Relaxed point defects in Ba2SrWO6 (C2/m)

Each is one defect in a periodic cell, named by the atoms that it adds and removes. Nearby atoms may have rearranged, and its site needn't be the most stable one. Unless it was free, the lattice is the bulk crystal's, which may come from another functional.

Ba in place of one O atom (Ba13O35Sr6W6, charge +2), loosely relaxed in r2SCAN:
60
Lattice="10.4439 0 -0.0158 5.222 -9.0542 -0.0079 -3.4142 0 -10.048" pbc="T T T"
Sr 6.995 -6.279 -10.014
Sr 1.762 -2.915 -10.031
Ba -1.183 -0.849 -9.336
O 9.266 -6.268 -8.987
O 3.96 -3.01 -8.956
Ba 3.559 -0.082 -8.883
Ba 3.533 -5.804 -8.808
Ba 8.559 -3.746 -8.747
O 6.425 -1.781 -8.673
O 0.956 -4.698 -8.566
O 6.111 -4.556 -8.481
O 11.746 -7.418 -8.407
O 1.179 -1.193 -8.355
O 6.796 -7.668 -7.976
W 5.325 -2.985 -7.596
W 10.573 -6.147 -7.543
W 5.626 -8.816 -7.106
O -1.238 -1.068 -6.921
O 4.475 -7.455 -6.656
O 4.432 -1.537 -6.745
O 9.659 -7.492 -6.612
O 9.534 -4.781 -6.579
O 4.332 -4.218 -6.487
Ba 1.818 -3.17 -6.399
Ba 12.109 -9.034 -6.252
O 6.722 -3.018 -6.269
O 1.442 -5.939 -6.17
Ba 6.993 -5.803 -6.051
O 0.99 -0.886 -5.657
Sr 8.918 -2.783 -5.202
Sr 3.28 -0.043 -5.233
Sr 3.51 -5.962 -5.012
O 5.42 -0.182 -3.926
O 12.967 -7.772 -3.815
Ba 10.436 -5.935 -3.823
Ba 5.297 -2.99 -3.796
O 7.904 -7.268 -3.68
O 10.782 -3.226 -3.712
O 5.454 -6.181 -3.627
O 7.754 -4.592 -3.555
Ba 5.16 -8.936 -3.54
O 2.716 -1.724 -3.464
O 7.931 -1.37 -3.484
O 2.803 -4.343 -3.3
W 12.111 -9.039 -2.685
W 6.973 -5.979 -2.485
W 1.73 -2.993 -2.44
Ba 8.856 -8.906 -1.914
O 11.092 -7.625 -1.824
O 0.656 -1.594 -1.587
O 6.037 -1.298 -1.55
O 6 -4.703 -1.462
O 6.34 -7.505 -1.373
Ba 8.755 -3.118 -1.359
O 13.422 -8.71 -1.328
Ba 3.447 -5.908 -1.319
O 8.445 -5.926 -1.266
O 11.362 -4.408 -1.348
O 2.975 -2.759 -0.926
Sr 15.267 -8.934 -0.159

Sr in place of one O atom (Ba12O35Sr7W6, charge +4), loosely relaxed in r2SCAN:
60
Lattice="10.4439 0 -0.0158 5.222 -9.0542 -0.0079 -3.4142 0 -10.048" pbc="T T T"
Sr 12.031 -8.908 -10.056
Sr 6.966 -6.204 -10.012
Sr 1.836 -3.003 -10.016
Sr -1.048 -1.17 -9.788
O 5.407 -8.066 -8.984
O 4.003 -3.011 -8.969
O 9.14 -6.231 -8.858
Ba 3.566 -5.86 -8.846
Ba 3.579 -0.109 -8.831
Ba 8.539 -3.695 -8.566
O 6.412 -1.786 -8.589
O 11.722 -7.334 -8.373
O 0.876 -4.644 -8.436
O 6.138 -4.593 -8.401
O 1.099 -1.294 -8.31
W 10.561 -6.127 -7.474
W 5.297 -3.029 -7.55
W 5.31 -8.99 -7.349
O -1.211 -1.237 -7.104
O 4.178 -7.674 -6.717
O 9.635 -7.561 -6.657
O 4.357 -1.623 -6.677
O 4.256 -4.296 -6.543
O 9.472 -4.822 -6.446
Ba 1.855 -3.168 -6.287
Ba 12.109 -9.044 -6.25
O 6.67 -3.045 -6.211
O 11.818 -5.97 -6.068
O 6.54 -8.827 -6.044
Ba 7.043 -5.922 -5.986
Sr 8.782 -2.904 -5.077
Sr 3.515 -0.035 -5.098
Sr 3.531 -6.024 -5.011
O 5.6 -0.033 -3.865
Ba 10.443 -5.865 -3.752
O 10.841 -2.992 -3.814
O 8.002 -7.211 -3.676
O 5.542 -6.202 -3.723
Ba 5.307 -2.98 -3.699
O 13.241 -7.749 -3.558
O 7.721 -4.534 -3.56
Ba 5.303 -8.972 -3.492
O 7.993 -1.346 -3.454
O 2.773 -4.307 -3.404
O 2.721 -1.617 -3.406
W 12.253 -9.03 -2.573
W 6.978 -5.959 -2.494
W 1.76 -3.001 -2.486
Ba 9.014 -8.677 -1.89
O 11.318 -7.552 -1.701
O 5.948 -4.761 -1.47
O 11.313 -4.356 -1.45
O 0.78 -1.59 -1.468
O 6.029 -1.257 -1.503
O 6.395 -7.512 -1.434
Ba 3.359 -5.964 -1.304
O 8.483 -5.844 -1.334
Ba 8.791 -3.009 -1.293
O 13.532 -8.947 -1.135
O 3.083 -2.91 -1.008

Sr in place of one O atom (Ba12O35Sr7W6, charge +3, atomic moments summing to 0.7 μB), relaxed in r2SCAN:
60
Lattice="10.4439 0 -0.0158 5.222 -9.0542 -0.0079 -3.4142 0 -10.048" pbc="T T T"
Sr 12.09 -8.945 -10.051
Sr 1.853 -2.988 -10.004
Sr 6.862 -6.357 -9.913
Sr -0.953 -1.238 -9.627
O 5.103 -8.141 -9.095
O 4.016 -3.002 -8.979
O 9.123 -6.28 -8.867
Ba 3.566 -0.103 -8.861
Ba 3.552 -5.877 -8.826
Ba 8.458 -3.783 -8.689
O 6.452 -1.877 -8.661
O 0.912 -4.744 -8.548
O 6.068 -4.654 -8.357
O 1.153 -1.296 -8.352
O 11.652 -7.446 -8.326
W 5.295 -3.024 -7.562
W 10.551 -6.126 -7.483
W 5.404 -8.911 -7.28
O -1.242 -1.11 -7.228
O 4.504 -1.484 -6.745
O 9.543 -7.429 -6.553
O 4.82 -7.302 -6.621
O 9.586 -4.703 -6.523
O 4.176 -4.136 -6.485
Ba 1.755 -3.106 -6.304
O 6.691 -3.069 -6.227
Ba 6.824 -0.032 -6.208
O 1.409 -6.003 -6.097
Ba 7.121 -5.873 -5.962
O 1.157 -0.333 -5.801
Sr 8.828 -2.836 -5.141
Sr 3.444 -0.047 -5.131
Sr 3.536 -5.978 -5.025
O 5.546 -6.043 -3.753
O 5.53 -0.014 -3.845
O 7.929 -7.246 -3.664
Ba 10.486 -5.892 -3.718
Ba 5.307 -3.004 -3.721
O 10.803 -2.997 -3.737
O 13.145 -7.694 -3.588
O 7.818 -4.531 -3.589
Ba 5.234 -8.914 -3.452
O 7.948 -1.304 -3.537
O 2.702 -4.391 -3.37
O 2.802 -1.727 -3.445
W 12.214 -9.021 -2.577
W 6.984 -5.918 -2.501
W 1.778 -3.013 -2.455
Ba 8.905 -8.759 -1.873
O 11.278 -7.601 -1.637
O 6.028 -4.641 -1.505
O 0.911 -1.525 -1.469
O 6.062 -1.287 -1.525
O 6.245 -7.375 -1.444
O 11.276 -4.342 -1.392
Ba 3.388 -5.96 -1.27
O 8.491 -5.871 -1.336
Ba 8.799 -3.023 -1.341
O 13.591 -8.947 -1.215
O 3.108 -3.001 -1.007

Sr in place of one W atom (Ba12O36Sr7W5, charge -4), relaxed in r2SCAN:
60
Lattice="10.4439 0 -0.0158 5.222 -9.0542 -0.0079 -3.4142 0 -10.048" pbc="T T T"
O 9.09 -6.024 -9.446
O 4.051 -2.888 -9.03
O -1.171 -0.14 -9.022
Ba 8.738 -8.952 -8.712
Ba 3.494 -6.034 -8.708
Ba 8.738 -3.135 -8.711
O 6.255 -7.708 -8.47
O 11.944 -7.618 -8.491
O 1.492 -4.461 -8.493
O 6.257 -4.369 -8.465
O 6.368 -1.683 -8.449
O 1.152 -1.337 -8.433
Sr 10.495 -6.038 -7.554
W 5.273 -2.978 -7.547
W 0.052 -0.045 -7.54
O 4.173 -1.685 -6.652
O 4.283 -7.71 -6.631
O 9.056 -7.621 -6.614
O 9.042 -4.465 -6.608
O 4.296 -4.369 -6.622
O -1.041 -1.342 -6.642
Ba 12.256 -8.963 -6.403
Ba 7.052 -6.044 -6.387
Ba 1.805 -3.139 -6.381
O 6.498 -2.873 -6.067
O 1.272 -0.125 -6.055
O 11.9 -5.976 -5.664
Sr 3.597 -6.042 -5.003
Sr 8.719 -2.954 -5.005
Sr 3.497 -0.068 -4.997
O 5.775 -6.03 -3.999
O 0.528 -2.994 -3.996
O 5.754 -0.022 -4.013
Ba 10.421 -6.031 -3.784
Ba 5.249 -2.996 -3.761
Ba 0.026 -0.027 -3.751
O 13.304 -7.722 -3.394
O 8.026 -7.417 -3.379
O 8.029 -4.65 -3.374
O 2.866 -4.349 -3.368
O 2.822 -1.655 -3.341
O 8.046 -1.363 -3.347
W 12.201 -9.023 -2.534
W 6.981 -6.034 -2.523
W 1.759 -3.049 -2.514
O 11.097 -7.724 -1.675
O 5.936 -7.419 -1.67
O 5.933 -4.652 -1.671
O 11.099 -4.347 -1.669
O 0.695 -1.651 -1.692
O 5.914 -1.363 -1.705
Ba 3.541 -6.035 -1.261
Ba 8.715 -2.993 -1.288
Ba 3.488 -0.026 -1.281
O 8.185 -6.032 -1.047
O 2.987 -2.986 -1.03
O 8.208 -0.021 -1.042
Sr 10.363 -6.04 -0.044
Sr 5.243 -2.949 -0.044
Sr 10.464 -0.064 -0.05

Sr in place of one W atom (Ba12O36Sr7W5, charge -3, atomic moments summing to 0.9 μB), loosely relaxed in r2SCAN:
60
Lattice="10.4439 0 -0.0158 5.222 -9.0542 -0.0079 -3.4142 0 -10.048" pbc="T T T"
O 9.101 -6.034 -9.426
O 4.036 -2.899 -9.02
O -1.186 -0.127 -9.009
Ba 8.733 -8.984 -8.726
Ba 3.52 -6.036 -8.722
Ba 8.732 -3.103 -8.735
O 6.255 -7.707 -8.472
O 11.933 -7.605 -8.483
O 1.477 -4.476 -8.492
O 6.255 -4.369 -8.468
O 6.355 -1.675 -8.455
O 1.139 -1.346 -8.44
Sr 10.495 -6.037 -7.556
W 5.272 -2.98 -7.548
W 0.053 -0.044 -7.54
O 4.284 -7.711 -6.629
O 9.073 -7.604 -6.613
O 9.053 -4.478 -6.615
O 4.298 -4.37 -6.621
O 4.186 -1.676 -6.646
O -1.028 -1.352 -6.637
Ba 12.262 -8.998 -6.381
Ba 7.026 -6.043 -6.373
Ba 1.811 -3.108 -6.364
O 6.513 -2.885 -6.081
O 1.287 -0.113 -6.066
O 11.89 -5.951 -5.686
Sr 3.594 -6.043 -5.002
Sr 8.719 -2.962 -4.997
Sr 3.496 -0.061 -4.992
O 5.758 -6.031 -3.99
O 0.519 -2.996 -3.986
O 5.741 -0.02 -4.003
Ba 10.407 -6.031 -3.754
Ba 5.255 -2.998 -3.762
Ba 0.025 -0.024 -3.747
O 13.286 -7.713 -3.404
O 8.019 -7.416 -3.387
O 8.023 -4.654 -3.382
O 2.853 -4.354 -3.378
O 2.815 -1.658 -3.358
O 8.036 -1.361 -3.362
W 12.2 -9.026 -2.534
W 6.98 -6.035 -2.523
W 1.76 -3.046 -2.513
O 11.11 -7.719 -1.665
O 5.939 -7.416 -1.662
O 5.939 -4.654 -1.664
O 11.115 -4.356 -1.66
O 0.705 -1.654 -1.675
O 5.922 -1.36 -1.686
Ba 3.555 -6.035 -1.292
Ba 8.716 -2.996 -1.29
Ba 3.48 -0.023 -1.282
O 8.201 -6.034 -1.056
O 3.001 -2.99 -1.039
O 8.217 -0.016 -1.05
Sr 10.366 -6.037 -0.046
Sr 5.244 -2.959 -0.048
Sr 0.021 -0.057 -0.041

W in place of one Sr atom (Ba12O36Sr5W7, charge +4), relaxed in r2SCAN:
60
Lattice="10.4439 0 -0.0158 5.222 -9.0542 -0.0079 -3.4142 0 -10.048" pbc="T T T"
O -1.748 -0.01 -9.065
O 11.545 -7.688 -8.882
Ba 3.462 -6.18 -8.879
O 9.169 -6.092 -8.908
O 3.948 -2.978 -8.899
Ba 8.686 -2.873 -8.884
O 6.314 -1.383 -8.871
Ba 3.635 -0.001 -8.898
O 6.031 -7.714 -8.625
O 0.824 -1.338 -8.608
O 1.068 -4.805 -8.495
O 6.297 -4.255 -8.494
W 10.402 -5.954 -7.492
W 5.188 -3.095 -7.487
W 0.065 0 -7.485
O 4.199 -7.715 -6.719
O 9.543 -7.451 -6.681
O 4.305 -1.608 -6.675
O -1.017 -1.338 -6.707
Ba 12.169 -9.053 -6.55
O 9.528 -4.675 -6.538
O 4.327 -4.378 -6.52
Ba 6.971 -6.061 -6.365
Ba 1.759 -2.995 -6.356
O 11.831 -6.201 -6.25
O 6.584 -9.043 -6.212
O 6.612 -2.828 -6.245
Sr 8.737 -9.052 -5.041
Sr 3.515 -6.161 -5.034
Sr 8.739 -2.891 -5.043
O 5.67 -0.002 -3.863
O 5.646 -6.218 -3.837
O 0.423 -2.84 -3.831
Ba 10.502 -6.064 -3.721
Ba 5.275 -2.988 -3.718
O 7.938 -4.674 -3.553
O 2.716 -4.375 -3.542
Ba 0.082 -0.002 -3.528
O 13.268 -7.714 -3.368
O 7.941 -7.448 -3.398
O 2.717 -1.604 -3.393
O 8.05 -1.339 -3.361
W 7.069 -5.953 -2.595
W 1.843 -3.096 -2.584
W 6.967 -0.002 -2.581
O 5.954 -4.803 -1.584
O 11.178 -4.258 -1.593
O 11.431 -7.717 -1.464
O 6.21 -1.342 -1.457
O 5.922 -7.689 -1.202
Ba 3.563 -6.181 -1.189
O 8.296 -6.084 -1.173
O 3.075 -2.968 -1.165
Ba 8.783 -2.877 -1.2
O 0.701 -1.383 -1.199
Ba 3.393 0 -1.169
O 8.765 -0.004 -1.007
Sr 10.442 -6.009 -0.02
Sr 5.22 -3.048 -0.011
W 10.44 -0.004 -0.019
